Relaxed structures: F-43m BeS(110) on I-42d SiO2(110)

6 cells of BeS(110) on 4 of SiO2(110), with [1-10] along [1-10]; the film is strained by +0.4% and +0.0% in the plane and +0.1% along its normal. The learned potential PET-MAD placed the film on the substrate, for up to three pairs of terminations. DFT then relaxed up to 6 Å on each side of the interface, with the rest of the substrate held and the rest of the film rigid, and the same atoms of each slab alone.

The strained slab of F-43m BeS(110) alone (66 Be and 66 S atoms), relaxed in r2SCAN+rVV10:
132
Lattice="4.7502 5.0174 0 -10.5995 10.0349 0 0 0 30.72" pbc="T T F"
S 0.961 3.5 6.683
S 3.336 6.009 6.683
S -2.572 6.845 6.683
S -0.197 9.354 6.683
S -6.105 10.19 6.682
S -3.73 12.699 6.682
Be 0.459 1.597 7.15
Be 2.834 4.106 7.15
Be -3.074 4.942 7.15
Be -0.7 7.451 7.15
Be -6.608 8.287 7.149
Be -4.233 10.796 7.149
Be 0.115 4.301 8.424
Be 2.49 6.809 8.424
Be -3.418 7.646 8.424
Be -1.043 10.155 8.424
Be -6.951 10.991 8.423
Be -4.576 13.499 8.424
S -1.955 3.882 8.487
S 0.42 6.391 8.487
S -5.488 7.227 8.486
S -3.113 9.736 8.486
S -9.021 10.572 8.486
S -6.646 13.081 8.487
Be 0.689 1.379 10.218
S 0.99 3.473 10.194
Be 3.064 3.887 10.218
Be -2.844 4.724 10.218
S 3.365 5.981 10.194
S -2.543 6.818 10.194
Be -0.469 7.232 10.218
Be -6.377 8.069 10.218
S -0.168 9.326 10.194
S -6.076 10.162 10.194
Be -4.002 10.577 10.218
S -3.701 12.671 10.194
S -1.957 3.884 11.917
Be 0.114 4.302 11.917
S 0.418 6.393 11.917
Be 2.489 6.811 11.917
S -5.49 7.229 11.917
Be -3.419 7.647 11.917
S -3.115 9.738 11.917
Be -1.044 10.156 11.917
S -9.023 10.574 11.917
Be -6.952 10.992 11.917
S -6.648 13.083 11.917
Be -4.577 13.501 11.917
Be 0.693 1.375 13.639
S 0.997 3.466 13.639
Be 3.068 3.884 13.639
Be -2.84 4.72 13.639
S 3.373 5.975 13.639
S -2.536 6.811 13.639
Be -0.465 7.229 13.639
Be -6.373 8.065 13.639
S -0.161 9.319 13.639
S -6.069 10.156 13.639
Be -3.998 10.574 13.639
S -3.694 12.664 13.639
S -1.957 3.884 15.36
Be 0.114 4.302 15.36
S 0.418 6.393 15.36
Be 2.489 6.811 15.36
S -5.49 7.229 15.36
Be -3.419 7.647 15.36
S -3.115 9.738 15.36
Be -1.044 10.156 15.36
S -9.023 10.574 15.36
Be -6.952 10.992 15.36
S -6.648 13.083 15.36
Be -4.577 13.501 15.36
Be 0.693 1.375 17.082
S 0.997 3.466 17.082
Be 3.068 3.884 17.082
Be -2.84 4.72 17.082
S 3.373 5.975 17.082
S -2.536 6.811 17.082
Be -0.465 7.229 17.082
Be -6.373 8.065 17.082
S -0.161 9.319 17.082
S -6.069 10.156 17.082
Be -3.998 10.574 17.082
S -3.694 12.664 17.082
S -1.957 3.884 18.804
Be 0.114 4.302 18.804
S 0.418 6.393 18.804
Be 2.489 6.811 18.804
S -5.49 7.229 18.804
Be -3.419 7.647 18.804
S -3.115 9.738 18.804
Be -1.044 10.156 18.804
S -9.023 10.574 18.804
Be -6.952 10.992 18.804
S -6.648 13.083 18.804
Be -4.577 13.501 18.804
Be 0.689 1.378 20.497
S 0.993 3.469 20.526
Be 3.064 3.887 20.497
Be -2.844 4.723 20.497
S 3.368 5.978 20.526
S -2.54 6.814 20.526
Be -0.469 7.232 20.497
Be -6.377 8.068 20.497
S -0.165 9.323 20.526
S -6.074 10.159 20.526
Be -4.002 10.577 20.497
S -3.699 12.668 20.526
S -1.953 3.882 22.225
S 0.422 6.39 22.225
S -5.486 7.226 22.225
S -3.111 9.735 22.225
S -9.019 10.571 22.225
S -6.644 13.08 22.225
Be 0.115 4.303 22.28
Be 2.49 6.811 22.28
Be -3.418 7.648 22.28
Be -1.043 10.156 22.28
Be -6.951 10.992 22.28
Be -4.576 13.501 22.28
Be 0.444 1.611 23.539
Be 2.819 4.119 23.539
Be -3.089 4.955 23.539
Be -0.714 7.464 23.539
Be -6.622 8.3 23.539
Be -4.247 10.809 23.539
S 0.956 3.504 24.028
S 3.331 6.013 24.028
S -2.577 6.849 24.028
S -0.202 9.358 24.028
S -6.111 10.194 24.028
S -3.735 12.703 24.028
